Relaxed structures from a DFT study of a Si dangling bond (backed by three O) near the interface of SiO2 on Si(001) (model 2)

They can include metastable forms and reference structures, such as a clean host or a free molecule. Learned potentials proposed many of the starting structures, and made any amorphous part.

A reaction's end (ClH7O84Si167), relaxed in r2SCAN:
259
Lattice="12.1738 0 0 0 12.1738 0 0.0833 -0.0539 29.9199" pbc="T T T"
H 12.135 8.185 0.075
Si 9.07 6.945 0.212
Si 7.014 10.751 0.575
Si 4.107 5.246 0.675
O 7.858 7.941 0.658
Si 0.94 0.417 0.829
O 8.6 5.582 0.948
H 3.531 1.237 1.143
Si 10.061 3.011 1.138
O 3.867 6.801 1.052
Si 11.166 7.755 1.097
O 2.046 11.425 1.146
Si 4.915 1.77 1.241
Si 0.024 4.091 1.244
Si 10.909 11.653 1.268
Si 7.321 8.837 1.946
O 2.992 9.103 1.884
Si 6.147 0.062 2.235
Si 1.138 2.333 2.316
Si 8.732 4.6 2.253
Si 4.737 3.768 2.384
Si 3.544 7.652 2.41
Si 9.925 1.147 2.51
Si 12.057 6.071 2.471
Si 10.995 9.658 2.466
Si 2.516 10.566 2.456
Si 6.738 4.277 3.545
Si 5.59 7.998 3.503
Si 9.035 9.188 3.621
Si 4.351 11.5 3.621
Si 7.93 0.663 3.652
Si 2.96 3.008 3.69
Si 1.801 6.679 3.703
Si 10.278 5.465 3.83
Si 0.638 10.223 3.827
Si 11.654 1.811 3.892
Si 6.13 6.131 4.898
Si 3.679 1.165 4.98
Si 7.31 2.482 4.996
Si 9.642 7.355 5.047
Si 4.942 9.714 5.012
Si 8.493 10.991 5.019
Si 2.393 4.843 5.052
Si 0.054 12.102 5.134
Si 10.975 3.659 5.162
Si 1.226 8.432 5.165
Si 5.489 1.832 6.35
Si 4.293 5.483 6.306
Si 1.898 0.564 6.418
Si 9.114 3.038 6.426
Si 7.857 6.708 6.4
Si 11.505 7.891 6.428
Si 3.107 9.096 6.397
Si 6.705 10.359 6.401
Si 10.337 11.539 6.401
Si 0.619 4.275 6.485
Si 6.1 0.013 7.732
Si 4.883 3.663 7.71
Si 3.683 7.276 7.738
Si 9.741 1.194 7.754
Si 1.251 2.401 7.764
Si 8.501 4.878 7.757
Si 12.144 6.094 7.811
Si 7.282 8.533 7.762
Si 10.94 9.729 7.776
Si 2.489 10.92 7.768
Si 7.924 0.586 9.102
Si 11.585 1.782 9.107
Si 3.069 3.04 9.103
Si 6.69 4.252 9.115
Si 10.318 5.467 9.142
Si 1.836 6.72 9.107
Si 5.468 7.92 9.122
Si 9.11 9.121 9.116
Si 0.624 10.335 9.102
Si 4.298 11.573 9.111
Si 10.941 3.605 10.445
Si 2.444 4.878 10.436
Si 3.673 1.207 10.476
Si 7.292 2.393 10.452
Si 6.102 6.102 10.461
Si 9.727 7.319 10.48
Si 1.228 8.538 10.49
Si 4.877 9.76 10.478
Si 8.53 10.947 10.478
Si 12.197 12.137 10.493
Si 1.862 0.57 11.849
Si 5.488 1.795 11.849
Si 9.119 2.966 11.799
Si 0.598 4.263 11.758
Si 4.276 5.482 11.792
Si 7.911 6.731 11.838
Si 11.548 7.944 11.835
Si 3.047 9.188 11.842
Si 6.7 10.371 11.83
Si 10.367 11.506 11.853
Si 1.249 2.455 13.094
Si 8.501 4.828 13.08
Si 12.124 6.077 13.11
Si 3.685 7.332 13.109
Si 9.717 1.139 13.188
Si 4.91 3.663 13.153
Si 7.351 8.6 13.203
Si 6.037 12.133 13.244
Si 10.983 9.724 13.302
Si 2.433 10.947 13.317
Si 11.612 1.803 14.409
Si 10.274 5.436 14.445
Si 1.803 6.744 14.354
Si 3.072 3.056 14.452
Si 6.743 4.266 14.516
Si 5.509 7.949 14.476
Si 7.876 0.525 14.575
Si 9.14 9.163 14.681
Si 0.608 10.347 14.735
Si 4.262 11.506 14.718
Si 10.986 3.603 15.737
Si 2.549 4.989 15.662
Si 7.407 2.442 15.843
Si 6.351 6.205 15.796
Si 3.645 1.301 15.899
Si 9.404 7.116 15.858
Si 1.159 8.353 15.948
Si 12.174 0.153 15.966
Si 4.836 9.558 16.065
Si 8.489 10.983 16.12
O 7.866 6.657 16.415
Si 0.619 4.485 16.916
Si 4.22 6.04 17.011
Si 5.53 1.996 17.134
Si 11.495 7.289 17.107
Si 10.128 0.276 17.178
Si 9.374 2.626 17.158
Si 1.803 0.921 17.317
Si 3.2 8.225 17.278
Si 6.729 9.922 17.463
O 12.128 5.851 17.569
O 5.3 3.334 18.031
O 5.884 0.815 18.178
H 2.196 11.965 18.201
Si 1.456 3.009 18.486
O 11.37 8.083 18.513
O 9.195 3.45 18.599
Si 4.265 4.403 18.671
O 2.986 8.534 18.884
Si 5.985 11.567 18.913
O 2.885 3.614 19.022
O 9.936 10.165 19.145
O 8.852 7.838 19.336
Si 7.3 8.396 19.296
Si 10.573 11.643 19.3
O 6.263 7.149 19.529
Si 10.255 8.638 19.517
O 4.574 11.309 19.668
O 0.451 2.949 19.758
O 12.125 11.644 19.813
O 7.175 11.69 20.01
O 4.906 4.924 20.059
Si 8.913 3.263 20.19
O 7.886 2.018 20.33
O 9.722 0.172 20.489
Si 2.917 8.313 20.492
H 7.157 9.271 20.473
Si 5.372 6.354 20.649
O 2.357 0.008 20.827
Si 8.173 0.501 20.765
O 10.296 2.918 20.946
O 1.414 7.907 20.931
O 8.215 4.506 20.961
O 4.032 7.221 20.962
O 10.944 8.641 20.968
Si 3.675 11.238 21.007
Si 11.884 2.755 21.173
O 3.23 9.708 21.23
Si 0.768 12.088 21.159
O 0.159 1.302 21.715
Si 12.172 7.9 21.72
O 11.701 6.359 21.803
O 6.273 5.962 21.948
H 5.891 9.229 22.163
O 0.13 3.838 22.28
Si 7.324 4.768 22.311
O 0.618 10.979 22.299
O 4.571 11.68 22.269
Cl 7.875 0.224 22.722
H 5.838 8.753 22.728
O 6.619 3.375 22.779
Si 11.998 5.269 22.945
O 0.085 8.629 23.175
O 8.237 5.228 23.574
Si 12.202 10.204 23.573
O 1.125 5.781 23.732
Si 4.617 -0.018 23.811
O 4.974 1.549 23.789
O 10.697 10.756 23.831
O 10.799 5.272 24.009
Si 6.099 2.64 24.136
O 3.154 11.882 24.448
Si 9.406 4.773 24.607
O 9.521 3.157 24.713
O 5.716 11.389 24.706
O 0.968 10.471 24.873
O 8.218 10.563 24.921
O 7.271 1.926 25.012
O 5.412 3.767 25.049
O 5.568 6.371 24.994
O 6.284 8.873 25.042
O 3.188 5.253 25.065
Si 9.725 11.091 25.086
Si 1.601 5.407 25.215
O 9.617 0.53 25.3
Si 6.715 10.372 25.444
Si 8.821 1.932 25.498
Si 4.7 5.112 25.52
Si 2.382 10.953 25.512
O 0.933 3.974 25.627
O 3.298 9.683 25.929
Si 6.019 7.587 25.956
O 9.184 5.442 26.07
O 1.213 6.62 26.221
O 10.367 10.195 26.263
O 2.894 2.461 26.533
O 0.436 1.543 26.839
Si 1.358 2.901 26.775
O 7.361 7.218 26.773
O 2.135 11.744 26.898
O 4.84 7.891 27.019
O 8.853 2.284 27.071
O 4.72 5.149 27.137
O 6.644 10.517 27.07
H 3.603 2.616 27.167
Si 8.273 5.993 27.29
Si 3.706 8.984 27.342
Si 1.064 7.415 27.625
O 12 8.492 27.554
Si 11.135 9.875 27.628
Si 0.902 0.227 27.701
O 7.302 4.779 27.772
O 12.021 11.2 27.937
O 2.4 8.273 27.971
O 5.412 2.901 28.086
O 1.147 3.676 28.162
Si 5.764 4.49 28.162
O 5.466 0.285 28.315
O 4.372 10.05 28.379
Si 5.79 10.859 28.427
O 9.275 0.155 28.514
O 9.16 6.557 28.53
Si 8.887 1.729 28.567
O 0.9 6.255 28.761
O 9.985 9.787 28.793
Si 5.854 1.672 29.061
O 1.291 0.763 29.184
O 7.45 1.822 29.295
Si 1.306 4.767 29.319
O 9.88 2.64 29.454
O 5.493 5.109 29.623
Si 9.375 11.1 29.607
O 2.879 4.712 29.77

A reaction's end (ClH5O84Si167), relaxed in r2SCAN:
257
Lattice="12.1738 0 0 0 12.1738 0 0.0833 -0.0539 29.9199" pbc="T T T"
H 12.132 8.184 0.075
Si 9.063 6.944 0.206
Si 7.017 10.745 0.575
Si 4.109 5.244 0.674
O 7.85 7.928 0.671
Si 0.938 0.418 0.835
O 8.608 5.568 0.93
H 3.531 1.234 1.132
Si 10.065 3.007 1.142
O 3.871 6.799 1.056
Si 11.161 7.753 1.095
O 2.044 11.424 1.148
Si 4.915 1.765 1.23
Si 0.026 4.091 1.246
Si 10.908 11.652 1.272
O 2.991 9.101 1.885
Si 7.319 8.833 1.953
Si 6.146 0.06 2.232
Si 8.733 4.599 2.247
Si 1.137 2.333 2.321
Si 4.739 3.762 2.38
Si 3.543 7.65 2.412
Si 9.924 1.144 2.515
Si 12.055 6.071 2.471
Si 10.992 9.655 2.467
Si 2.514 10.563 2.457
Si 6.738 4.276 3.542
Si 5.587 7.998 3.509
Si 9.034 9.187 3.626
Si 4.351 11.498 3.622
Si 7.928 0.661 3.653
Si 2.962 3.006 3.691
Si 1.799 6.678 3.704
Si 10.275 5.465 3.829
Si 0.636 10.22 3.828
Si 11.653 1.81 3.897
Si 6.128 6.127 4.9
Si 3.679 1.163 4.983
Si 7.309 2.482 4.998
Si 4.939 9.713 5.016
Si 8.491 10.99 5.023
Si 2.392 4.841 5.054
Si 9.64 7.353 5.05
Si 0.053 12.1 5.138
Si 10.971 3.659 5.165
Si 1.224 8.43 5.168
Si 4.291 5.48 6.309
Si 1.897 0.561 6.422
Si 5.488 1.83 6.353
Si 9.112 3.036 6.43
Si 7.855 6.704 6.404
Si 11.504 7.888 6.432
Si 3.105 9.094 6.401
Si 6.704 10.357 6.405
Si 10.336 11.536 6.405
Si 0.618 4.273 6.487
Si 6.099 0.01 7.736
Si 4.881 3.659 7.715
Si 3.681 7.273 7.742
Si 9.74 1.192 7.759
Si 1.25 2.398 7.768
Si 8.498 4.875 7.763
Si 12.142 6.09 7.816
Si 7.279 8.529 7.766
Si 10.938 9.726 7.78
Si 2.488 10.918 7.774
Si 7.924 0.581 9.107
Si 11.584 1.778 9.113
Si 3.067 3.035 9.109
Si 6.686 4.25 9.123
Si 10.316 5.463 9.148
Si 1.834 6.716 9.113
Si 5.466 7.917 9.128
Si 9.109 9.116 9.12
Si 0.623 10.332 9.107
Si 4.298 11.569 9.116
Si 2.442 4.875 10.443
Si 3.671 1.201 10.482
Si 7.291 2.388 10.457
Si 10.94 3.601 10.454
Si 6.097 6.1 10.471
Si 9.725 7.315 10.485
Si 1.226 8.535 10.496
Si 4.875 9.755 10.486
Si 8.528 10.941 10.483
Si 12.195 12.132 10.5
Si 9.117 2.961 11.806
Si 0.599 4.26 11.768
Si 4.269 5.481 11.805
Si 7.909 6.728 11.845
Si 11.546 7.939 11.841
Si 6.7 10.365 11.838
Si 1.861 0.561 11.857
Si 5.488 1.789 11.855
Si 3.045 9.184 11.851
Si 10.365 11.498 11.858
Si 1.251 2.448 13.099
Si 8.498 4.825 13.085
Si 12.124 6.075 13.118
Si 3.675 7.331 13.126
Si 9.713 1.13 13.193
Si 4.91 3.657 13.157
Si 7.349 8.595 13.214
Si 10.98 9.716 13.311
Si 2.43 10.938 13.331
Si 6.037 12.126 13.252
Si 11.611 1.792 14.407
Si 10.272 5.432 14.448
Si 1.792 6.747 14.379
Si 3.076 3.046 14.459
Si 6.74 4.263 14.521
Si 5.506 7.944 14.488
Si 7.875 0.517 14.587
Si 9.139 9.157 14.694
Si 0.603 10.334 14.749
Si 4.264 11.499 14.727
Si 10.984 3.593 15.728
Si 2.554 4.981 15.664
Si 7.408 2.442 15.847
Si 6.345 6.198 15.807
Si 3.653 1.294 15.912
Si 9.398 7.106 15.868
Si 12.172 0.145 15.968
Si 1.139 8.347 15.99
Si 4.833 9.55 16.078
Si 8.491 10.977 16.138
O 7.862 6.65 16.425
Si 0.625 4.457 16.902
Si 4.216 6.032 17.023
Si 5.539 1.996 17.148
Si 11.47 7.254 17.148
Si 10.129 0.285 17.186
Si 9.377 2.627 17.158
Si 1.807 0.896 17.319
Si 3.197 8.218 17.295
Si 6.723 9.916 17.483
O 12.133 5.817 17.559
O 5.305 3.334 18.046
O 5.916 0.823 18.194
H 2.202 11.938 18.198
Si 1.454 2.981 18.476
O 9.208 3.45 18.6
O 11.301 7.943 18.601
Si 4.254 4.39 18.681
O 3.003 8.531 18.904
Si 5.998 11.571 18.923
O 2.879 3.588 19.015
O 10.031 10.159 19.079
Si 10.612 11.651 19.299
Si 7.223 8.411 19.363
O 6.25 7.099 19.509
O 8.791 7.933 19.493
Si 10.244 8.648 19.571
O 0.442 2.93 19.742
O 4.588 11.335 19.684
O 12.161 11.681 19.818
O 7.205 11.662 20.008
O 4.864 4.909 20.085
Si 8.925 3.248 20.189
O 7.914 1.989 20.316
O 9.744 0.122 20.51
Si 2.934 8.321 20.514
H 6.919 9.238 20.554
Si 5.364 6.334 20.655
Si 8.197 0.477 20.768
O 2.384 0.022 20.857
O 10.303 2.898 20.951
O 8.221 4.486 20.961
O 4.052 7.236 20.993
O 1.428 7.928 20.953
O 10.965 8.71 21.007
Si 3.7 11.247 21.027
Si 11.894 2.76 21.17
O 3.258 9.716 21.245
Si 0.793 12.107 21.176
O 0.187 1.322 21.738
Si 12.185 7.935 21.742
O 11.694 6.399 21.81
O 6.282 5.952 21.943
O 0.138 3.872 22.248
Si 7.332 4.758 22.309
O 0.628 10.992 22.308
O 4.602 11.671 22.29
Cl 7.88 0.228 22.725
O 6.622 3.368 22.776
Si 11.997 5.291 22.934
O 0.11 8.647 23.204
O 8.239 5.22 23.574
Si 12.211 10.225 23.587
O 1.123 5.793 23.73
Si 4.628 -0.009 23.826
O 4.974 1.56 23.796
O 10.702 10.768 23.834
O 10.8 5.271 23.998
Si 6.105 2.644 24.139
O 3.162 11.893 24.455
Si 9.412 4.771 24.606
O 9.531 3.156 24.717
O 5.728 11.414 24.732
O 0.966 10.505 24.891
O 8.225 10.557 24.922
O 7.277 1.931 25.014
O 5.553 6.376 24.974
O 6.272 8.884 24.99
O 5.425 3.776 25.052
O 3.184 5.238 25.052
Si 9.729 11.093 25.091
Si 1.6 5.408 25.21
O 9.617 0.53 25.31
Si 6.72 10.368 25.437
Si 8.825 1.934 25.503
Si 4.695 5.115 25.512
Si 2.388 10.971 25.524
O 0.925 3.977 25.622
Si 6.018 7.6 25.915
O 3.295 9.694 25.933
O 9.193 5.444 26.067
O 1.223 6.619 26.221
O 10.373 10.194 26.265
O 2.891 2.468 26.523
O 7.368 7.231 26.721
O 0.435 1.547 26.841
Si 1.355 2.906 26.77
O 2.149 11.761 26.913
O 4.854 7.906 26.996
O 8.857 2.289 27.076
O 4.709 5.155 27.131
O 6.651 10.486 27.067
H 3.599 2.618 27.159
Si 8.268 6.009 27.27
Si 3.715 8.987 27.338
Si 1.075 7.416 27.625
O 12.014 8.497 27.554
Si 11.144 9.876 27.63
Si 0.905 0.235 27.707
O 7.292 4.799 27.752
O 12.028 11.203 27.937
O 2.416 8.266 27.97
O 5.418 2.903 28.075
O 1.149 3.681 28.158
Si 5.758 4.496 28.151
O 5.494 0.281 28.299
O 4.38 10.05 28.38
Si 5.803 10.851 28.422
O 9.271 0.154 28.515
O 9.14 6.578 28.519
Si 8.891 1.73 28.571
O 0.904 6.258 28.763
O 9.994 9.788 28.795
Si 5.86 1.673 29.05
O 1.287 0.772 29.192
O 7.454 1.834 29.297
Si 1.307 4.768 29.319
O 9.889 2.634 29.458
O 5.49 5.107 29.615
Si 9.379 11.099 29.608
O 2.878 4.711 29.773

A reaction's end (ClH7O84Si167), relaxed in HSE06:
259
Lattice="12.1738 0 0 0 12.1738 0 0.0833 -0.0539 29.9199" pbc="T T T"
H 12.095 8.161 0.073
Si 9.039 6.94 0.226
Si 7.027 10.746 0.574
Si 4.101 5.254 0.684
O 7.83 7.924 0.692
Si 0.928 0.404 0.844
O 8.591 5.568 0.953
Si 10.044 3.006 1.114
O 3.889 6.803 1.085
Si 11.138 7.745 1.11
H 3.513 1.229 1.191
Si 0.004 4.092 1.24
O 2.042 11.428 1.171
Si 4.901 1.757 1.26
Si 10.909 11.638 1.296
O 2.986 9.1 1.906
Si 7.308 8.839 1.966
Si 6.148 0.053 2.239
Si 1.126 2.336 2.311
Si 8.729 4.59 2.257
Si 4.738 3.765 2.386
Si 3.541 7.653 2.433
Si 9.918 1.149 2.506
Si 12.041 6.065 2.48
Si 10.989 9.644 2.487
Si 2.512 10.562 2.473
Si 5.584 8.005 3.528
Si 6.736 4.272 3.554
Si 9.027 9.186 3.638
Si 4.352 11.494 3.63
Si 7.928 0.661 3.656
Si 2.953 3.007 3.687
Si 1.79 6.675 3.71
Si 10.268 5.457 3.84
Si 0.634 10.216 3.841
Si 11.646 1.814 3.889
Si 6.129 6.127 4.908
Si 3.677 1.166 4.979
Si 7.307 2.478 5.004
Si 4.938 9.716 5.032
Si 8.491 10.992 5.03
Si 2.388 4.839 5.056
Si 9.636 7.35 5.057
Si 0.047 12.104 5.134
Si 10.972 3.655 5.17
Si 1.222 8.425 5.177
Si 4.29 5.478 6.31
Si 1.895 0.562 6.417
Si 5.485 1.829 6.354
Si 9.112 3.032 6.433
Si 7.855 6.702 6.413
Si 11.5 7.885 6.438
Si 3.103 9.091 6.409
Si 6.705 10.359 6.413
Si 10.336 11.536 6.408
Si 0.618 4.271 6.491
Si 6.097 0.012 7.739
Si 4.883 3.659 7.715
Si 3.682 7.269 7.745
Si 9.742 1.191 7.761
Si 1.253 2.397 7.768
Si 8.502 4.871 7.766
Si 12.143 6.088 7.819
Si 7.28 8.529 7.771
Si 10.94 9.726 7.781
Si 2.484 10.919 7.772
Si 7.924 0.581 9.105
Si 11.589 1.775 9.111
Si 3.071 3.035 9.11
Si 6.69 4.246 9.121
Si 1.835 6.713 9.117
Si 5.466 7.915 9.128
Si 9.111 9.117 9.121
Si 0.624 10.331 9.108
Si 4.294 11.571 9.114
Si 10.321 5.459 9.152
Si 2.447 4.872 10.446
Si 3.673 1.202 10.483
Si 7.293 2.385 10.455
Si 10.949 3.595 10.453
Si 6.105 6.097 10.466
Si 9.73 7.315 10.483
Si 1.23 8.535 10.497
Si 4.874 9.757 10.48
Si 8.531 10.944 10.481
Si 12.2 12.131 10.501
Si 9.123 2.952 11.796
Si 0.607 4.246 11.771
Si 4.281 5.479 11.8
Si 7.914 6.728 11.84
Si 11.55 7.938 11.839
Si 6.7 10.368 11.827
Si 1.865 0.562 11.86
Si 5.491 1.786 11.854
Si 3.049 9.187 11.851
Si 10.37 11.499 11.856
Si 1.254 2.438 13.117
Si 8.505 4.816 13.066
Si 12.13 6.067 13.106
Si 3.7 7.335 13.116
Si 9.718 1.129 13.192
Si 4.912 3.654 13.154
Si 7.358 8.603 13.199
Si 6.04 12.122 13.25
Si 10.988 9.721 13.307
Si 2.438 10.943 13.332
Si 1.813 6.737 14.343
Si 11.606 1.789 14.424
Si 10.278 5.417 14.43
Si 3.089 3.033 14.47
Si 6.75 4.257 14.503
Si 5.526 7.96 14.486
Si 7.881 0.509 14.578
Si 9.14 9.168 14.681
Si 0.609 10.345 14.746
Si 4.274 11.494 14.732
Si 2.554 4.982 15.649
Si 10.978 3.594 15.744
Si 7.408 2.433 15.827
Si 6.367 6.2 15.775
Si 9.409 7.106 15.822
Si 3.671 1.281 15.932
Si 1.174 8.34 15.937
Si 12.16 0.145 15.992
Si 4.87 9.562 16.096
Si 8.497 10.983 16.141
O 7.88 6.648 16.391
Si 0.62 4.484 16.903
Si 4.238 6.03 16.978
Si 11.493 7.279 17.067
Si 10.115 0.281 17.222
Si 5.57 1.978 17.167
Si 9.359 2.602 17.153
Si 1.8 0.922 17.317
Si 3.221 8.21 17.262
O 12.122 5.847 17.544
Si 6.757 9.953 17.524
O 5.326 3.333 18.031
O 6.007 0.837 18.227
H 2.169 11.977 18.219
Si 1.471 3.016 18.469
O 11.345 8.086 18.454
O 9.138 3.369 18.612
Si 4.284 4.404 18.647
O 3.008 8.488 18.872
O 2.906 3.614 18.978
Si 6.027 11.604 19.003
O 9.96 10.181 19.119
Si 7.315 8.394 19.335
O 8.876 7.879 19.409
Si 10.521 11.671 19.382
O 6.318 7.106 19.497
Si 10.293 8.663 19.505
O 4.55 11.373 19.635
O 0.501 2.966 19.764
O 12.085 11.719 19.854
O 4.886 4.942 20.043
Si 8.922 3.201 20.212
O 7.082 11.697 20.232
O 7.922 1.967 20.47
Si 2.97 8.304 20.482
H 7.063 9.234 20.522
O 9.664 0.054 20.64
Si 5.416 6.348 20.628
O 2.348 0.021 20.814
O 10.339 2.883 20.909
O 11.091 8.704 20.893
Si 8.138 0.46 21
O 8.258 4.473 20.968
O 4.126 7.272 20.971
O 1.497 7.85 20.959
Si 3.667 11.258 20.977
Si 11.921 2.784 21.168
O 3.243 9.724 21.183
Si 0.769 12.132 21.177
Si 0.064 7.919 21.707
O 0.211 1.355 21.752
O 11.697 6.405 21.819
O 6.307 5.935 21.92
O 0.123 3.889 22.263
Si 7.327 4.723 22.284
O 0.629 11.034 22.324
O 4.554 11.679 22.253
H 7.95 0.341 22.447
O 6.55 3.351 22.686
Si 11.981 5.303 22.948
Cl 8.706 8.087 22.881
O 0.146 8.659 23.154
H 8.368 9.141 23.534
O 8.2 5.088 23.601
Si 12.224 10.22 23.57
Si 4.596 -0.007 23.785
O 4.948 1.558 23.759
O 1.104 5.796 23.751
O 10.71 10.743 23.837
O 10.768 5.276 23.993
Si 6.093 2.636 24.065
O 3.153 11.891 24.452
Si 9.404 4.754 24.629
O 5.729 11.416 24.647
O 7.321 1.884 24.822
O 9.579 3.151 24.803
O 8.2 10.586 24.798
O 0.967 10.487 24.883
O 5.465 3.763 25.022
O 3.204 5.219 25.02
O 5.564 6.373 24.966
O 6.273 8.899 25.014
Si 9.72 11.084 25.067
Si 1.623 5.407 25.212
O 9.611 0.516 25.264
Si 6.705 10.401 25.402
Si 8.806 1.909 25.473
Si 4.716 5.097 25.483
Si 2.378 10.969 25.518
O 0.949 3.986 25.645
Si 6.012 7.596 25.914
O 3.296 9.703 25.931
O 9.173 5.457 26.075
O 1.268 6.624 26.224
O 10.286 10.175 26.268
O 2.892 2.452 26.553
O 7.351 7.235 26.738
Si 1.364 2.912 26.79
O 0.434 1.561 26.855
O 2.129 11.76 26.9
O 4.829 7.888 26.973
O 6.667 10.568 27.022
O 8.712 2.196 27.056
O 4.719 5.124 27.099
H 3.602 2.625 27.176
Si 8.254 6.015 27.283
Si 3.714 8.986 27.328
O 12.007 8.504 27.527
Si 1.076 7.428 27.616
Si 11.118 9.872 27.608
Si 0.888 0.231 27.697
O 7.283 4.802 27.765
O 11.994 11.209 27.873
O 2.407 8.291 27.969
O 5.416 2.899 28.102
O 1.162 3.687 28.175
Si 5.75 4.492 28.15
O 5.462 0.281 28.316
O 4.419 10.033 28.356
Si 5.819 10.865 28.404
O 9.278 0.151 28.545
O 9.116 6.58 28.539
Si 8.845 1.709 28.573
O 0.895 6.272 28.752
O 10.002 9.788 28.8
Si 5.834 1.664 29.076
O 1.259 0.731 29.193
O 7.427 1.79 29.334
Si 1.294 4.788 29.325
O 9.836 2.652 29.428
O 5.46 5.119 29.6
Si 9.39 11.091 29.625
O 2.852 4.742 29.809
